Relaxed structures: amorphous LaLuO3 on 4H-SiC

The learned potential PET-MAD made the insulator by melting and quenching. DFT then relaxed each cell, the stacks only partly.

A periodic stack with two interfaces, and hydrogen caps where the channel is cut (C120H24La18Lu18O66Si120), relaxed in r2SCAN:
366
Lattice="9.2284 5.328 0 -9.2284 5.328 0 0 0 45.5086" pbc="T T T"
Si 1.463 2.685 0.046
Si -9.155 5.298 0.016
Si 6.281 5.304 0.036
Si -1.511 2.635 0.437
C -3.044 7.074 0.548
C 3.075 1.793 0.557
C -7.634 4.413 0.62
C -4.59 4.395 0.593
C -1.507 4.43 0.63
C 1.57 4.444 0.641
C 4.681 4.428 0.571
C 0.038 7.1 0.555
C 3.11 7.063 0.59
C 0.011 1.733 0.725
C 6.179 7.074 0.685
C -1.466 9.729 0.65
Si 3.079 1.783 2.478
Si -4.618 4.432 2.489
Si 1.551 4.449 2.512
Si 4.625 4.432 2.483
Si -3.074 7.102 2.466
Si 0.011 7.109 2.467
Si 3.075 7.099 2.483
Si -1.524 9.749 2.513
Si 1.548 9.754 2.495
Si 0.006 1.762 2.593
Si -1.534 4.448 2.553
Si 6.148 7.096 2.577
C -1.538 0.888 3.142
C 1.538 0.888 3.142
C -6.152 3.552 3.142
C -3.076 3.552 3.142
C 0 3.552 3.142
C 3.076 3.552 3.142
C 6.152 3.552 3.142
C -4.614 6.216 3.142
C -1.538 6.216 3.142
C 1.538 6.216 3.142
C 4.614 6.216 3.142
C 0 8.88 3.142
Si -1.538 0.888 5.036
Si 1.538 0.888 5.036
Si -6.152 3.552 5.036
Si -3.076 3.552 5.036
Si 0 3.552 5.036
Si 3.076 3.552 5.036
Si 6.152 3.552 5.036
Si -4.614 6.216 5.036
Si -1.538 6.216 5.036
Si 1.538 6.216 5.036
Si 4.614 6.216 5.036
Si 0 8.88 5.036
C -3.076 1.776 5.666
C 0 1.776 5.666
C 3.076 1.776 5.666
C -7.69 4.44 5.666
C -4.614 4.44 5.666
C -1.538 4.44 5.666
C 1.538 4.44 5.666
C 4.614 4.44 5.666
C 7.69 4.44 5.666
C -3.076 7.104 5.666
C 0 7.104 5.666
C 3.076 7.104 5.666
Si -3.076 1.776 7.554
Si 0 1.776 7.554
Si 3.076 1.776 7.554
Si -7.69 4.44 7.554
Si -4.614 4.44 7.554
Si -1.538 4.44 7.554
Si 1.538 4.44 7.554
Si 4.614 4.44 7.554
Si 7.69 4.44 7.554
Si -3.076 7.104 7.554
Si 0 7.104 7.554
Si 3.076 7.104 7.554
C 0 0 8.178
C -4.614 2.664 8.178
C -1.538 2.664 8.178
C 1.538 2.664 8.178
C 4.614 2.664 8.178
C -6.152 5.328 8.178
C -3.076 5.328 8.178
C 0 5.328 8.178
C 3.076 5.328 8.178
C 6.152 5.328 8.178
C -1.538 7.992 8.178
C 1.538 7.992 8.178
Si 0 0 10.071
Si -4.614 2.664 10.071
Si -1.538 2.664 10.071
Si 1.538 2.664 10.071
Si 4.614 2.664 10.071
Si -6.152 5.328 10.071
Si -3.076 5.328 10.071
Si 0 5.328 10.071
Si 3.076 5.328 10.071
Si 6.152 5.328 10.071
Si -1.538 7.992 10.071
Si 1.538 7.992 10.071
C -3.076 1.776 10.702
C 0 1.776 10.702
C 3.076 1.776 10.702
C -7.69 4.44 10.702
C -4.614 4.44 10.702
C -1.538 4.44 10.702
C 1.538 4.44 10.702
C 4.614 4.44 10.702
C 7.69 4.44 10.702
C -3.076 7.104 10.702
C 0 7.104 10.702
C 3.076 7.104 10.702
H -3.076 1.776 11.772
H 0 1.776 11.772
H 3.076 1.776 11.772
H -7.69 4.44 11.772
H -4.614 4.44 11.772
H -1.538 4.44 11.772
H 1.538 4.44 11.772
H 4.614 4.44 11.772
H 7.69 4.44 11.772
H -3.076 7.104 11.772
H 0 7.104 11.772
H 3.076 7.104 11.772
H -3.076 1.776 15.632
H 0 1.776 15.632
H 3.076 1.776 15.632
H -7.69 4.44 15.632
H -4.614 4.44 15.632
H -1.538 4.44 15.632
H 1.538 4.44 15.632
H 4.614 4.44 15.632
H 7.69 4.44 15.632
H -3.076 7.104 15.632
H 0 7.104 15.632
H 3.076 7.104 15.632
C -3.076 1.776 16.702
C 0 1.776 16.702
C 3.076 1.776 16.702
C -7.69 4.44 16.702
C -4.614 4.44 16.702
C -1.538 4.44 16.702
C 1.538 4.44 16.702
C 4.614 4.44 16.702
C 7.69 4.44 16.702
C -3.076 7.104 16.702
C 0 7.104 16.702
C 3.076 7.104 16.702
Si 0 0 17.333
Si -4.614 2.664 17.333
Si -1.538 2.664 17.333
Si 1.538 2.664 17.333
Si 4.614 2.664 17.333
Si -6.152 5.328 17.333
Si -3.076 5.328 17.333
Si 0 5.328 17.333
Si 3.076 5.328 17.333
Si 6.152 5.328 17.333
Si -1.538 7.992 17.333
Si 1.538 7.992 17.333
C 0 0 19.227
C -4.614 2.664 19.227
C -1.538 2.664 19.227
C 1.538 2.664 19.227
C 4.614 2.664 19.227
C -6.152 5.328 19.227
C -3.076 5.328 19.227
C 0 5.328 19.227
C 3.076 5.328 19.227
C 6.152 5.328 19.227
C -1.538 7.992 19.227
C 1.538 7.992 19.227
Si -3.076 1.776 19.85
Si 0 1.776 19.85
Si 3.076 1.776 19.85
Si -7.69 4.44 19.85
Si -4.614 4.44 19.85
Si -1.538 4.44 19.85
Si 1.538 4.44 19.85
Si 4.614 4.44 19.85
Si 7.69 4.44 19.85
Si -3.076 7.104 19.85
Si 0 7.104 19.85
Si 3.076 7.104 19.85
C -3.076 1.776 21.738
C 0 1.776 21.738
C 3.076 1.776 21.738
C -7.69 4.44 21.738
C -4.614 4.44 21.738
C -1.538 4.44 21.738
C 1.538 4.44 21.738
C 4.614 4.44 21.738
C 7.69 4.44 21.738
C -3.076 7.104 21.738
C 0 7.104 21.738
C 3.076 7.104 21.738
Si -1.538 0.888 22.369
Si 1.538 0.888 22.369
Si -6.152 3.552 22.369
Si -3.076 3.552 22.369
Si 0 3.552 22.369
Si 3.076 3.552 22.369
Si 6.152 3.552 22.369
Si -4.614 6.216 22.369
Si -1.538 6.216 22.369
Si 1.538 6.216 22.369
Si 4.614 6.216 22.369
Si 0 8.88 22.369
C -1.538 0.888 24.262
C 1.538 0.888 24.262
C -6.152 3.552 24.262
C -3.076 3.552 24.262
C 0 3.552 24.262
C 3.076 3.552 24.262
C 6.152 3.552 24.262
C -4.614 6.216 24.262
C -1.538 6.216 24.262
C 1.538 6.216 24.262
C 4.614 6.216 24.262
C 0 8.88 24.262
Si -3.074 1.783 24.886
Si -0.006 1.788 24.886
Si 3.071 1.779 24.907
Si -7.688 4.44 24.873
Si -4.612 4.444 24.895
Si -1.545 4.438 24.918
Si 1.523 4.441 24.9
Si 4.601 4.439 24.892
Si 7.682 4.445 24.869
Si -3.088 7.101 24.915
Si -0.01 7.107 24.897
Si 3.074 7.103 24.89
C -7.704 4.454 26.748
C 7.644 4.479 26.739
C -3.091 1.8 26.761
C -0.028 1.81 26.768
C 3.037 1.791 26.824
C -1.574 4.445 26.834
C -4.625 4.454 26.78
C 1.47 4.458 26.804
C 4.549 4.45 26.782
C -3.13 7.112 26.825
C -0.051 7.139 26.795
C 3.051 7.115 26.775
Si -0.027 0.025 27.299
Si 6.086 5.36 27.33
Si -4.624 2.674 27.393
Si 1.488 2.687 27.43
Si -6.157 5.32 27.377
Si 2.997 5.35 27.404
Si -0.071 5.373 27.438
Si 1.515 8.012 27.366
Si -1.617 8.055 27.395
Si -1.567 2.659 27.471
Si 4.564 2.69 27.466
Si -3.106 5.33 27.486
O 0.017 0.089 28.922
O -4.594 2.688 29.008
O 2.842 5.299 29.048
O 5.96 5.385 28.963
O 1.521 8.03 29.006
O -1.705 8.208 29.012
O -1.555 2.588 29.127
O 1.452 2.688 29.123
O 4.492 2.767 29.124
O -6.14 5.276 29.051
O -3.094 5.287 29.136
O -0.128 5.476 29.109
Lu -7.627 6.129 30.153
Lu -0.178 7.61 30.233
Lu 4.444 4.697 30.315
Lu 1.234 4.492 30.431
La 7.565 5.622 30.519
La 3.253 8.53 30.583
Lu -2.062 3.994 30.684
La -3.922 6.718 30.889
O 0.381 9.648 31.25
O -1.708 6.391 31.425
O 6.104 3.973 31.498
O 4.175 6.53 31.478
O 1.2 6.483 31.612
O -3.924 4.147 31.848
O 2.882 3.985 31.888
O -6.478 6.04 31.933
O -0.216 4.007 31.981
O -2.085 2.009 32.097
Lu 2.748 5.936 33.042
Lu 5.237 7.591 33.014
Lu -0.452 6.224 33.062
Lu 2.865 2.371 33.335
O -4.235 7.173 33.443
La 0.993 9.962 33.469
O 2.913 8.139 33.659
Lu -0.899 2.759 33.813
La 6.285 3.91 33.798
O 0.94 1.627 33.903
O 4.582 5.617 34.149
O -0.634 8.129 34.077
O -1.551 4.985 34.306
O 7.794 5.632 34.678
O -3.152 2.967 34.805
La -3.804 5.251 34.753
O 1.601 5.754 34.896
O 2.876 2.801 35.494
Lu 2.147 7.762 35.783
O -7.679 4.638 35.881
O -0.489 2.915 35.992
Lu 3.584 4.769 36.076
O 5.669 4.14 36.221
Lu 1.135 1.586 36.341
La -0.544 5.222 36.425
La 6.443 6.716 36.428
La -0.883 9.273 36.506
O -3.02 5.809 36.804
O 3.757 6.902 36.766
O 0.409 7.402 37.075
O -0.5 0.488 37.781
La -4.118 7.959 38.163
O 1.984 1.984 38.314
O 3.448 4.52 38.269
O -2.071 8.892 38.493
O -0.594 4.601 38.648
O 5.969 6.894 38.749
O -5.562 3.648 39.109
La -3.181 4.307 39.089
Lu 3.692 6.779 39.077
Lu 1.459 4.046 39.23
La -7.411 5.147 39.317
La -0.573 7.179 39.463
Lu 7.394 5.49 39.669
O 1.629 6.213 39.691
O -3.161 6.588 39.729
O -0.033 9.405 40.529
O -6.2 5.76 41.079
O 1.297 3.707 41.285
O -3.08 4.133 41.3
O 6.209 4.444 41.306
O 3.806 6.85 41.305
O -1.153 1.331 41.402
O -0.801 6.115 41.461
La -5.269 3.791 42.234
La 1.458 6.177 42.247
La -2.861 6.771 42.214
La -0.971 3.501 42.296
Lu -1.056 9.994 42.496
La 2.629 2.076 42.587
Lu 4.938 5.64 42.618
O -2.995 5.116 43.835
O 3.158 5.169 43.8
O -6.039 5.366 43.849
O -4.563 7.983 43.753
O 1.745 7.969 43.768
O -1.507 8.118 43.762
O -0.003 5.216 43.87
O -9.038 5.426 43.936
O 6.546 5.444 43.945
O 4.829 7.676 43.873
O 1.041 2.719 43.984
Si -4.573 7.982 45.406
Si -1.492 7.989 45.405
Si 1.605 7.983 45.396
Si -6.121 5.314 45.471
Si -3.065 5.274 45.452
Si 0.048 5.316 45.476
Si 3.118 5.282 45.459
Si 4.657 7.923 45.483

A periodic stack with two interfaces, and hydrogen caps where the channel is cut (C120H24La18Lu18O66Si120), relaxed in r2SCAN:
366
Lattice="9.2284 5.328 0 -9.2284 5.328 0 0 0 45.6767" pbc="T T T"
Si 1.549 2.616 0.03
Si -4.586 2.655 0.002
Si -3.055 5.284 0.033
Si 0.008 5.289 0.019
Si 3.104 5.31 0.035
Si -4.61 7.907 0.012
Si -6.172 5.282 0.052
C 0 1.74 0.602
C -4.61 4.422 0.637
C -1.522 4.408 0.633
C 1.553 4.41 0.618
C 4.622 4.387 0.603
C -3.069 7.058 0.646
C 0.006 7.066 0.615
C 3.094 7.088 0.621
C 6.164 7.072 0.606
C -1.546 9.715 0.573
C 1.516 9.726 0.618
C -6.157 7.062 0.653
Si -0.002 1.767 2.501
Si -4.612 4.437 2.52
Si -1.535 4.433 2.515
Si 1.54 4.434 2.516
Si 4.618 4.43 2.505
Si -6.153 7.097 2.527
Si -3.073 7.097 2.519
Si 0 7.098 2.507
Si 3.08 7.103 2.511
Si 6.156 7.097 2.498
Si -1.539 9.757 2.489
Si 1.53 9.76 2.51
C -1.538 0.888 3.142
C 1.538 0.888 3.142
C -6.152 3.552 3.142
C -3.076 3.552 3.142
C 0 3.552 3.142
C 3.076 3.552 3.142
C 6.152 3.552 3.142
C -4.614 6.216 3.142
C -1.538 6.216 3.142
C 1.538 6.216 3.142
C 4.614 6.216 3.142
C 0 8.88 3.142
Si -1.538 0.888 5.036
Si 1.538 0.888 5.036
Si -6.152 3.552 5.036
Si -3.076 3.552 5.036
Si 0 3.552 5.036
Si 3.076 3.552 5.036
Si 6.152 3.552 5.036
Si -4.614 6.216 5.036
Si -1.538 6.216 5.036
Si 1.538 6.216 5.036
Si 4.614 6.216 5.036
Si 0 8.88 5.036
C -3.076 1.776 5.666
C 0 1.776 5.666
C 3.076 1.776 5.666
C -7.69 4.44 5.666
C -4.614 4.44 5.666
C -1.538 4.44 5.666
C 1.538 4.44 5.666
C 4.614 4.44 5.666
C 7.69 4.44 5.666
C -3.076 7.104 5.666
C 0 7.104 5.666
C 3.076 7.104 5.666
Si -3.076 1.776 7.554
Si 0 1.776 7.554
Si 3.076 1.776 7.554
Si -7.69 4.44 7.554
Si -4.614 4.44 7.554
Si -1.538 4.44 7.554
Si 1.538 4.44 7.554
Si 4.614 4.44 7.554
Si 7.69 4.44 7.554
Si -3.076 7.104 7.554
Si 0 7.104 7.554
Si 3.076 7.104 7.554
C 0 0 8.178
C -4.614 2.664 8.178
C -1.538 2.664 8.178
C 1.538 2.664 8.178
C 4.614 2.664 8.178
C -6.152 5.328 8.178
C -3.076 5.328 8.178
C 0 5.328 8.178
C 3.076 5.328 8.178
C 6.152 5.328 8.178
C -1.538 7.992 8.178
C 1.538 7.992 8.178
Si 0 0 10.071
Si -4.614 2.664 10.071
Si -1.538 2.664 10.071
Si 1.538 2.664 10.071
Si 4.614 2.664 10.071
Si -6.152 5.328 10.071
Si -3.076 5.328 10.071
Si 0 5.328 10.071
Si 3.076 5.328 10.071
Si 6.152 5.328 10.071
Si -1.538 7.992 10.071
Si 1.538 7.992 10.071
C -3.076 1.776 10.702
C 0 1.776 10.702
C 3.076 1.776 10.702
C -7.69 4.44 10.702
C -4.614 4.44 10.702
C -1.538 4.44 10.702
C 1.538 4.44 10.702
C 4.614 4.44 10.702
C 7.69 4.44 10.702
C -3.076 7.104 10.702
C 0 7.104 10.702
C 3.076 7.104 10.702
H -3.076 1.776 11.772
H 0 1.776 11.772
H 3.076 1.776 11.772
H -7.69 4.44 11.772
H -4.614 4.44 11.772
H -1.538 4.44 11.772
H 1.538 4.44 11.772
H 4.614 4.44 11.772
H 7.69 4.44 11.772
H -3.076 7.104 11.772
H 0 7.104 11.772
H 3.076 7.104 11.772
H -3.076 1.776 15.632
H 0 1.776 15.632
H 3.076 1.776 15.632
H -7.69 4.44 15.632
H -4.614 4.44 15.632
H -1.538 4.44 15.632
H 1.538 4.44 15.632
H 4.614 4.44 15.632
H 7.69 4.44 15.632
H -3.076 7.104 15.632
H 0 7.104 15.632
H 3.076 7.104 15.632
C -3.076 1.776 16.702
C 0 1.776 16.702
C 3.076 1.776 16.702
C -7.69 4.44 16.702
C -4.614 4.44 16.702
C -1.538 4.44 16.702
C 1.538 4.44 16.702
C 4.614 4.44 16.702
C 7.69 4.44 16.702
C -3.076 7.104 16.702
C 0 7.104 16.702
C 3.076 7.104 16.702
Si 0 0 17.333
Si -4.614 2.664 17.333
Si -1.538 2.664 17.333
Si 1.538 2.664 17.333
Si 4.614 2.664 17.333
Si -6.152 5.328 17.333
Si -3.076 5.328 17.333
Si 0 5.328 17.333
Si 3.076 5.328 17.333
Si 6.152 5.328 17.333
Si -1.538 7.992 17.333
Si 1.538 7.992 17.333
C 0 0 19.227
C -4.614 2.664 19.227
C -1.538 2.664 19.227
C 1.538 2.664 19.227
C 4.614 2.664 19.227
C -6.152 5.328 19.227
C -3.076 5.328 19.227
C 0 5.328 19.227
C 3.076 5.328 19.227
C 6.152 5.328 19.227
C -1.538 7.992 19.227
C 1.538 7.992 19.227
Si -3.076 1.776 19.85
Si 0 1.776 19.85
Si 3.076 1.776 19.85
Si -7.69 4.44 19.85
Si -4.614 4.44 19.85
Si -1.538 4.44 19.85
Si 1.538 4.44 19.85
Si 4.614 4.44 19.85
Si 7.69 4.44 19.85
Si -3.076 7.104 19.85
Si 0 7.104 19.85
Si 3.076 7.104 19.85
C -3.076 1.776 21.738
C 0 1.776 21.738
C 3.076 1.776 21.738
C -7.69 4.44 21.738
C -4.614 4.44 21.738
C -1.538 4.44 21.738
C 1.538 4.44 21.738
C 4.614 4.44 21.738
C 7.69 4.44 21.738
C -3.076 7.104 21.738
C 0 7.104 21.738
C 3.076 7.104 21.738
Si -1.538 0.888 22.368
Si 1.538 0.888 22.368
Si -6.152 3.552 22.368
Si -3.076 3.552 22.368
Si 0 3.552 22.368
Si 3.076 3.552 22.368
Si 6.152 3.552 22.368
Si -4.614 6.216 22.368
Si -1.538 6.216 22.368
Si 1.538 6.216 22.368
Si 4.614 6.216 22.368
Si 0 8.88 22.368
C -1.538 0.888 24.262
C 1.538 0.888 24.262
C -6.152 3.552 24.262
C -3.076 3.552 24.262
C 0 3.552 24.262
C 3.076 3.552 24.262
C 6.152 3.552 24.262
C -4.614 6.216 24.262
C -1.538 6.216 24.262
C 1.538 6.216 24.262
C 4.614 6.216 24.262
C 0 8.88 24.262
Si 1.552 4.44 24.836
Si -0.008 7.115 24.835
Si 0.006 1.769 24.906
Si 3.075 1.776 24.923
Si -7.684 4.442 24.919
Si -1.55 4.436 24.853
Si 4.622 4.447 24.91
Si 7.689 4.448 24.909
Si -4.618 4.45 24.918
Si -3.088 7.11 24.907
Si 3.082 7.122 24.895
Si 6.154 7.101 24.907
C 1.562 4.484 26.736
C -0.044 7.126 26.749
C -3.072 1.806 26.787
C 0.025 1.798 26.793
C 3.069 1.809 26.831
C -7.692 4.449 26.813
C -1.55 4.449 26.799
C -4.609 4.48 26.809
C 4.62 4.48 26.793
C 7.7 4.474 26.786
C -3.096 7.132 26.796
C 3.07 7.168 26.768
Si 0.004 5.341 26.983
Si -1.516 2.646 27.411
Si -4.603 2.701 27.427
Si 1.542 2.73 27.428
Si 4.606 2.72 27.447
Si 3.103 5.417 27.386
Si -1.583 8.046 27.405
Si 1.494 7.994 27.414
Si 0.011 0.013 27.469
Si -6.164 5.346 27.484
Si -3.088 5.374 27.465
Si 6.169 5.372 27.466
O -1.441 2.683 29.036
O 1.536 3.002 29.048
O 3.025 5.542 28.974
O 1.218 7.83 29.004
O -1.611 8.024 29.032
O 0.056 0.085 29.09
O -4.567 2.746 29.06
O 4.636 2.763 29.101
O -6.149 5.347 29.117
O -2.986 5.359 29.108
O 6.238 5.375 29.069
Lu 6.222 3.773 30.416
La 0.232 1.756 30.512
La -0.656 6.44 30.458
Lu -4.983 6.484 30.527
La -2.963 3.508 30.61
Lu 2.63 4.4 30.6
La 2.8 8.232 30.602
O -0.834 4.318 31.34
O 4.501 4.618 31.446
O 1.54 6.16 31.429
O -4.806 4.648 31.546
O -2.948 7.032 31.48
O 2.572 2.327 31.589
O -1.966 9.419 32.385
O 1.664 9.036 32.535
O -1.355 1.712 32.58
O 4.068 7.492 32.795
La 5.641 5.806 33.06
La -0.025 10.18 33.542
Lu -2.581 7.522 33.585
La -0.913 3.808 33.707
La 1.808 6.875 33.714
Lu 2.748 2.82 33.757
La -5.377 4.456 33.827
O 4.818 3.341 34.039
O 1.364 4.472 34.108
O -7.174 6.156 34.105
O -2.682 5.299 34.205
O -0.418 7.769 34.18
O 5.6 6.181 35.348
O 2.663 8.357 35.43
O -0.358 2.848 35.825
O -0.506 10.337 35.928
O -5.02 5.53 36.006
O 2.711 2.892 36.057
O -2.613 7.724 36.08
La 4.859 3.954 36.307
Lu -0.586 8.111 36.358
Lu 1.117 4.414 36.521
Lu -2.976 5.432 36.476
La -7.185 6.098 36.486
Lu -1.846 1.517 36.607
O 2.972 5.56 36.743
Lu 4.142 7.375 36.66
O -0.471 5.943 36.817
O -3.219 3.241 36.994
O 5.649 5.737 37.957
O -0.261 8.543 38.551
O -1.141 1.659 38.665
O 1.147 4.352 38.74
O -3.026 5.699 38.676
O -6.604 6.086 38.814
O 3.558 7.702 38.8
La 3.454 5.251 39.228
La -0.738 6.171 39.281
La 7.194 4.81 39.437
La 2.031 9.34 39.535
La -3.368 3.193 39.559
O 5.015 3.455 39.598
Lu 0.144 2.769 39.829
Lu -4.671 6.647 39.836
O -1.192 4.211 40.706
O -4.865 4.415 40.911
O 5.804 6.694 41.09
O 2.944 5.227 41.438
O -0.013 1.579 41.501
O -0.013 6.838 41.478
O -3.146 6.725 41.554
O 7.484 4.375 41.655
O -5.939 7.099 41.657
O 1.611 9.51 41.687
La 5.24 3.698 42.336
La 3.338 7.478 42.471
Lu -1.871 1.14 42.64
Lu -1.496 5.685 42.56
Lu -7.655 6.201 42.68
Lu -0.115 8.645 42.689
Lu -4.632 5.662 42.77
Lu 1.662 4.404 42.94
O 1.598 2.614 44.045
O -4.569 2.747 44.041
O -1.518 2.671 44.011
O 0.058 5.235 44.029
O 6.113 5.274 43.993
O -1.545 7.731 43.995
O 1.541 7.906 44.016
O -0.053 10.605 43.966
O -6.24 5.276 44.09
O -3.001 5.252 44.063
O 3.11 5.34 44.055
O -4.6 7.716 44.063
Si -1.532 2.647 45.627
Si 6.144 5.291 45.639
Si -1.55 7.908 45.64
Si -0.018 10.617 45.643
Si 1.545 7.946 45.659
